Relaxed surfaces of AlGe9Ta10Co10 (P-4)

Miller indices refer to the conventional cell with roughly a = 9.0 Å, c = 5.7 Å. A slab's termination, or an adsorbate's site, needn't be the most stable one. Unless it was free, the lattice is the bulk crystal's, which may come from another functional.

A (211) slab (4 Al, 40 Co, 36 Ge and 40 Ta atoms), relaxed in r2SCAN with the first 60 atoms held:
120
Lattice="10.6084 0 0 4.5478 13.1243 0 0 0 26.3658" pbc="T T F"
Ta 4.545 0.881 10.725
Ta 0.759 2.186 10.728
Ta 7.577 3.496 10.736
Ta 3.789 4.811 10.727
Ta 10.605 6.118 10.724
Ta 6.82 7.435 10.729
Ta 3.033 8.749 10.728
Ta 9.853 10.063 10.728
Ta 6.072 11.375 10.729
Ta 12.885 12.686 10.729
Co 2.274 0.439 11.541
Co 9.098 1.753 11.55
Co 5.307 3.06 11.545
Co 12.119 4.372 11.546
Co 11.359 8.3 11.544
Co 7.578 9.625 11.548
Co 3.804 10.943 11.546
Co 10.604 12.258 11.537
Co 8.338 5.681 11.551
Co 4.551 6.994 11.561
Ge 6.822 1.309 12.368
Ge 3.032 2.625 12.366
Ge 9.852 3.936 12.365
Ge 6.063 5.248 12.366
Ge 2.274 6.563 12.362
Ge 9.095 7.873 12.364
Ge 5.303 9.184 12.365
Al 12.126 10.498 12.365
Ge 8.34 11.813 12.366
Ge 4.549 13.123 12.366
Ta 2.275 0.438 14.002
Ta 9.103 1.75 14.003
Ta 5.307 3.061 14.003
Ta 12.123 4.381 13.999
Ta 8.337 5.686 14.002
Ta 4.547 6.995 14.01
Ta 11.367 8.311 14.001
Ta 7.575 9.618 13.998
Ta 3.79 10.935 14.003
Ta 10.611 12.248 14.002
Co 0 0 14.822
Co 6.834 1.318 14.82
Co 3.026 2.633 14.811
Co 9.853 3.939 14.815
Co 6.068 5.252 14.823
Co 2.277 6.559 14.819
Co 9.089 7.871 14.82
Co 5.308 9.181 14.824
Co 12.129 10.493 14.834
Co 8.328 11.8 14.818
Al 4.548 0.874 15.639
Ge 0.762 2.188 15.64
Ge 7.58 3.498 15.64
Ge 3.791 4.808 15.642
Ge 10.611 6.124 15.639
Ge 6.822 7.436 15.639
Ge 3.032 8.748 15.64
Ge 9.852 10.062 15.636
Ge 6.064 11.373 15.638
Ge 12.881 12.684 15.639
Ta 6.817 1.313 7.529
Ta 3.026 2.615 7.519
Ta 9.851 3.937 7.533
Ta 6.057 5.257 7.518
Ta 2.284 6.566 7.515
Ta 9.109 7.877 7.524
Ta 5.303 9.179 7.516
Ta 12.121 10.507 7.517
Ta 8.338 11.809 7.526
Ta 4.546 13.117 7.528
Co 4.544 0.874 8.234
Co 0.756 2.182 8.238
Co 7.579 3.497 8.248
Co 3.786 4.799 8.228
Co 10.61 6.121 8.24
Co 6.834 7.437 8.23
Co 13.633 8.761 8.219
Co 9.856 10.066 8.225
Co 6.066 11.377 8.241
Co 12.881 12.689 8.227
Ge 2.272 0.435 9.084
Ge 9.092 1.748 9.086
Ge 5.302 3.066 9.079
Ge 1.521 4.374 9.078
Ge 8.332 5.688 9.082
Al 4.547 7.001 9.081
Ge 11.374 8.313 9.085
Ge 7.58 9.62 9.08
Ge 3.791 10.933 9.086
Ge 10.61 12.25 9.088
Ta 6.826 1.311 17.297
Ta 3.022 2.635 17.292
Ta 9.861 3.941 17.291
Ta 6.075 5.258 17.292
Ta 2.274 6.553 17.293
Ta 9.094 7.88 17.291
Ta 5.303 9.187 17.294
Ta 12.131 10.489 17.3
Ta 8.335 11.804 17.293
Ta 15.145 13.11 17.285
Co 4.549 0.869 18.146
Co 11.357 2.168 18.076
Co 7.579 3.503 18.077
Co 3.809 4.817 18.08
Co 10.6 6.136 18.078
Co 6.824 7.443 18.079
Co 3.037 8.748 18.09
Co 9.852 10.06 18.082
Co 6.06 11.371 18.076
Co 12.883 12.68 18.085
Ge 2.26 0.437 18.665
Ge 9.099 1.752 18.687
Ge 5.307 3.073 18.666
Ge 8.343 5.689 18.691
Ge 4.55 6.997 18.69
Ge 11.369 8.304 18.694
Ge 7.576 9.621 18.693
Ge 3.792 10.933 18.698
Ge 10.617 12.239 18.674
Al 12.123 4.375 18.787

A (001) slab (2 Al, 20 Co, 18 Ge and 20 Ta atoms), relaxed in r2SCAN with the first 25 atoms held:
60
Lattice="8.9662 0 0 0 8.9662 0 0 0 26.2417" pbc="T T F"
Al 0 0 11.701
Ta 6.277 0.898 11.7
Ge 3.587 1.793 11.701
Ta 0.898 2.689 11.701
Ge 7.174 3.587 11.7
Ta 4.483 4.483 11.701
Ge 1.793 5.379 11.7
Ta 8.068 6.277 11.701
Ge 5.379 7.174 11.701
Ta 2.689 8.068 11.7
Co 1.806 0.902 13.122
Co 5.379 2.696 13.12
Co 0 4.483 13.121
Co 3.587 6.27 13.12
Co 7.16 8.064 13.122
Ta 0 0 14.536
Ge 6.28 0.898 14.535
Ta 3.594 1.793 14.539
Ge 0.898 2.686 14.536
Ta 7.173 3.594 14.532
Ge 4.483 4.483 14.536
Ta 1.793 5.372 14.532
Ge 8.069 6.28 14.536
Ta 5.372 7.173 14.539
Ge 2.686 8.069 14.535
Co 5.342 2.718 7.616
Co 0 4.483 7.607
Co 3.624 6.248 7.616
Ge 6.278 0.892 8.787
Ge 0.91 2.649 8.796
Ge 4.483 4.483 8.84
Ge 8.056 6.318 8.796
Ge 2.688 8.074 8.787
Ta 0 0 8.91
Ta 3.52 1.749 8.899
Ta 7.18 3.599 8.923
Ta 1.786 5.368 8.923
Ta 5.446 7.217 8.899
Co 4.483 0 10.286
Co 8.083 1.759 10.28
Co 2.704 3.563 10.299
Co 6.263 5.403 10.299
Co 0.883 7.207 10.28
Co 8.065 1.806 15.938
Co 2.717 3.594 15.938
Co 6.249 5.373 15.938
Co 0.901 7.16 15.938
Co 4.483 0 15.95
Ta 6.261 0.958 17.34
Ta 0.843 2.758 17.328
Ta 4.483 4.483 17.325
Ta 8.123 6.209 17.328
Ta 2.705 8.008 17.34
Al 0 0 17.431
Ge 3.596 1.816 17.43
Ge 7.153 3.597 17.426
Ge 1.813 5.369 17.426
Ge 5.37 7.151 17.43
Co 1.805 0.908 18.628
Co 7.161 8.058 18.628

A (210) slab (3 Al, 30 Co, 27 Ge and 30 Ta atoms), relaxed in r2SCAN with the first 30 atoms held:
90
Lattice="5.6698 0 0 0 20.0489 0 0 0 24.9457" pbc="T T F"
Ge -0.001 0 11.466
Ta 2.831 0.007 11.464
Co 4.251 2.007 11.472
Ge 0.001 4.011 11.467
Ta 2.838 4.013 11.474
Co 4.25 6.015 11.467
Ge 0.001 8.019 11.467
Ta 2.838 8.016 11.46
Co 4.251 10.022 11.461
Ge -0.001 12.029 11.468
Ta 2.831 12.022 11.47
Co 4.249 14.02 11.468
Al 0 16.039 11.467
Ta 2.835 16.039 11.467
Co 4.249 18.058 11.466
Co 1.419 0.006 13.47
Ta 0 2.005 13.472
Ge 2.835 2.005 13.472
Co 1.419 4.004 13.474
Ge 2.834 6.016 13.475
Ta 5.669 6.014 13.473
Co 1.421 8.018 13.457
Ta 0.001 10.023 13.471
Ge 2.835 10.021 13.473
Co 1.42 12.029 13.472
Ta 0.001 14.036 13.473
Ge 2.835 14.038 13.471
Co 1.421 16.04 13.486
Ge 2.834 18.043 13.468
Ta 5.669 18.045 13.47
Ge 5.581 12.031 7.443
Ge 5.562 0.003 7.451
Ta 2.794 4.01 7.482
Al 5.525 4.01 7.504
Ta 2.737 8.042 7.501
Ge 5.561 8.019 7.45
Co 4.172 10.031 7.54
Ta 2.736 12.037 7.506
Co 4.173 14.035 7.529
Ta 2.748 16.034 7.491
Ge 5.563 16.035 7.461
Co 4.173 18.036 7.53
Ta 2.739 20.025 7.504
Co 4.173 1.988 7.554
Co 4.172 6.033 7.552
Co 1.447 0 9.447
Co 1.44 4.011 9.426
Co 1.445 8.026 9.443
Ta 5.658 10.028 9.442
Co 1.445 12.023 9.449
Ta 5.656 14.033 9.449
Co 1.447 16.038 9.422
Ta 5.657 18.04 9.447
Ge 2.825 2.013 9.479
Ta 5.665 1.995 9.452
Ge 2.824 6.009 9.476
Ta 5.664 6.027 9.45
Ge 2.828 10.028 9.477
Ge 2.828 14.035 9.48
Ge 2.828 18.037 9.48
Co 4.278 1.999 15.485
Ta 2.815 3.998 15.497
Ge 5.657 4.009 15.465
Co 4.274 5.998 15.492
Al 0.007 8.019 15.479
Ta 2.827 8.019 15.494
Co 4.273 10.039 15.491
Ta 2.814 12.043 15.492
Ge 5.657 12.031 15.464
Co 4.274 14.041 15.497
Ta 2.823 16.042 15.506
Ge 5.665 16.042 15.461
Co 4.275 18.046 15.496
Ta 2.819 20.045 15.496
Ge 5.661 20.046 15.461
Ta 5.567 2.001 17.428
Co 1.34 4.004 17.401
Ta 5.558 6.019 17.433
Co 1.374 8.02 17.445
Ta 5.558 10.021 17.432
Co 1.341 12.034 17.403
Ta 5.567 14.039 17.432
Co 1.339 16.042 17.409
Ta 5.567 18.043 17.434
Co 1.338 20.047 17.399
Ge 2.75 1.998 17.499
Ge 2.728 6.003 17.476
Ge 2.726 10.036 17.471
Ge 2.745 14.038 17.501
Ge 2.744 18.047 17.496

A (100) slab (2 Al, 20 Co, 18 Ge and 20 Ta atoms), relaxed in r2SCAN with the first 30 atoms held:
60
Lattice="5.6698 0 0 0 8.9662 0 0 0 31.9411" pbc="T T F"
Ta 0.001 2.689 11.931
Ge 2.835 2.686 11.932
Co 4.249 7.16 11.927
Al 0 0 12.829
Ta 2.835 0 12.829
Co 1.42 4.483 12.829
Co 4.249 1.806 13.731
Ta 0.001 6.277 13.727
Ge 2.835 6.28 13.727
Ge -0.001 3.587 14.622
Ta 2.831 3.594 14.623
Co 1.421 8.064 14.636
Ge 2.834 0.898 15.515
Ta 5.669 0.898 15.518
Co 4.251 5.379 15.525
Co 1.419 2.696 16.416
Ge 0.001 7.174 16.416
Ta 2.838 7.173 16.423
Co 4.25 0 17.312
Ta 0 4.483 17.312
Ge 2.835 4.483 17.312
Ge 0.001 1.793 18.208
Ta 2.838 1.793 18.201
Co 1.419 6.27 18.208
Co 4.251 3.587 19.1
Ge 2.834 8.069 19.109
Ta 5.669 8.068 19.106
Co 1.421 0.902 19.989
Ge -0.001 5.379 20.003
Ta 2.831 5.372 20.002
Ge 0.118 7.17 7.431
Co 1.322 2.736 7.547
Ta 2.968 6.969 7.626
Ge 2.822 4.419 8.294
Ta 5.617 4.562 8.399
Co 4.215 8.917 8.368
Ta 2.797 1.819 9.243
Ge 5.614 1.78 9.206
Co 1.473 6.257 9.279
Co 4.249 3.601 10.123
Ta 5.657 8.089 10.134
Ge 2.833 8.085 10.159
Co 1.425 0.909 10.99
Ge 0.003 5.389 11.058
Ta 2.843 5.366 11.069
Ta 0.014 2.688 20.865
Ge 2.841 2.679 20.877
Co 4.245 7.158 20.918
Co 1.415 4.473 21.799
Al 0 8.949 21.793
Ta 2.821 8.954 21.809
Co 4.3 1.828 22.668
Ge 2.769 6.296 22.713
Ta 5.618 6.257 22.678
Ta 2.769 3.526 23.538
Ge 5.65 3.666 23.64
Co 1.406 8.119 23.602
Ta 0.121 1.109 24.319
Co 4.143 5.357 24.376
Ge 2.943 0.923 24.505

A (130) slab (4 Al, 40 Co, 36 Ge and 40 Ta atoms), relaxed in r2SCAN with the first 50 atoms held:
120
Lattice="5.6698 0 0 0 28.3535 0 0 0 26.2414" pbc="T T F"
Ta 0.001 0 11.701
Ge -0.001 2.835 11.704
Ta 2.831 2.828 11.7
Ge 2.834 5.669 11.706
Ta 5.669 5.669 11.703
Ge 0.001 8.506 11.702
Ta 2.838 8.509 11.696
Ta 0 11.341 11.703
Ge 2.835 11.341 11.703
Ge 0.001 14.177 11.704
Ta 2.838 14.174 11.71
Ge 2.834 17.014 11.7
Ta 5.669 17.014 11.703
Ge -0.001 19.848 11.703
Ta 2.831 19.855 11.706
Ta 0.001 22.683 11.705
Ge 2.835 22.686 11.705
Al 0 25.518 11.703
Ta 2.835 25.518 11.703
Ge 2.835 28.35 11.701
Co 1.42 1.418 13.121
Co 4.249 4.242 13.111
Co 1.421 7.098 13.11
Co 4.251 9.926 13.115
Co 1.419 12.754 13.118
Co 4.25 15.594 13.121
Co 1.419 18.435 13.123
Co 4.251 21.263 13.126
Co 1.421 24.091 13.132
Co 4.249 26.947 13.13
Ge -0.001 0.001 14.538
Ta 2.831 0.007 14.541
Ta 0.001 2.836 14.54
Ge 2.835 2.839 14.54
Al 0 5.671 14.538
Ta 2.835 5.671 14.538
Ta 0.001 8.506 14.537
Ge 2.835 8.503 14.536
Ge -0.001 11.341 14.539
Ta 2.831 11.334 14.536
Ge 2.834 14.175 14.542
Ta 5.669 14.175 14.539
Ge 0.001 17.012 14.538
Ta 2.838 17.015 14.531
Ta 0 19.847 14.538
Ge 2.835 19.847 14.538
Ge 0.001 22.683 14.539
Ta 2.838 22.68 14.546
Ge 2.834 25.52 14.535
Ta 5.669 25.52 14.538
Co 1.43 1.401 7.581
Co 4.251 4.258 7.582
Co 1.401 7.119 7.591
Co 4.258 9.953 7.612
Co 4.252 26.912 7.607
Ge 2.835 2.83 8.808
Ge 0.001 5.68 8.81
Ge 2.832 8.518 8.805
Ge 0.019 11.429 8.799
Ge 2.727 14.066 8.813
Al 0.345 17.256 8.829
Ge 2.596 19.679 8.821
Ge 0.054 22.754 8.804
Ge 2.827 25.437 8.793
Ge 0.009 28.343 8.81
Ta 0.002 2.833 8.912
Ta 2.833 5.672 8.916
Ta 5.666 8.533 8.928
Ta 2.814 11.36 8.899
Ta 0.035 25.493 8.9
Ta 2.847 28.333 8.917
Ta 5.463 14.464 8.986
Ta 3.3 16.644 9.026
Ta 5.316 20.134 8.981
Ta 2.95 22.499 8.951
Co 4.25 1.414 10.293
Co 1.42 4.25 10.298
Co 4.248 7.103 10.298
Co 1.434 9.957 10.304
Co 4.253 12.781 10.31
Co 1.444 15.593 10.297
Co 4.263 18.452 10.284
Co 1.397 21.261 10.288
Co 4.23 24.047 10.274
Co 1.408 26.912 10.279
Co 4.249 12.756 15.944
Co 1.459 15.575 15.949
Co 4.262 18.399 15.929
Co 1.413 21.25 15.935
Co 4.248 24.091 15.945
Co 1.424 26.946 15.945
Co 4.241 1.449 15.956
Co 1.391 4.26 15.967
Co 4.253 7.118 15.959
Co 1.399 9.931 15.963
Ta 3.108 8.837 17.241
Ta 5.235 10.959 17.205
Ta 0.025 0.025 17.325
Ta 2.916 2.936 17.33
Ta 5.507 5.564 17.324
Ta 3.175 14.388 17.288
Ta 5.603 16.857 17.308
Ta 2.807 19.816 17.324
Ta 5.667 22.671 17.328
Ta 2.836 25.52 17.326
Ge 2.859 0.027 17.415
Ge 2.772 5.734 17.405
Ge 0.153 8.328 17.444
Ge 2.549 11.578 17.414
Al 0.255 13.961 17.417
Ge 2.833 17.023 17.44
Ge 5.643 19.802 17.41
Ge 2.835 22.667 17.437
Ge 5.668 25.525 17.432
Ge 0.016 2.843 17.455
Co 1.484 1.429 18.65
Co 1.355 18.407 18.638
Co 4.244 21.219 18.648
Co 4.26 26.968 18.65
Co 1.414 24.092 18.657
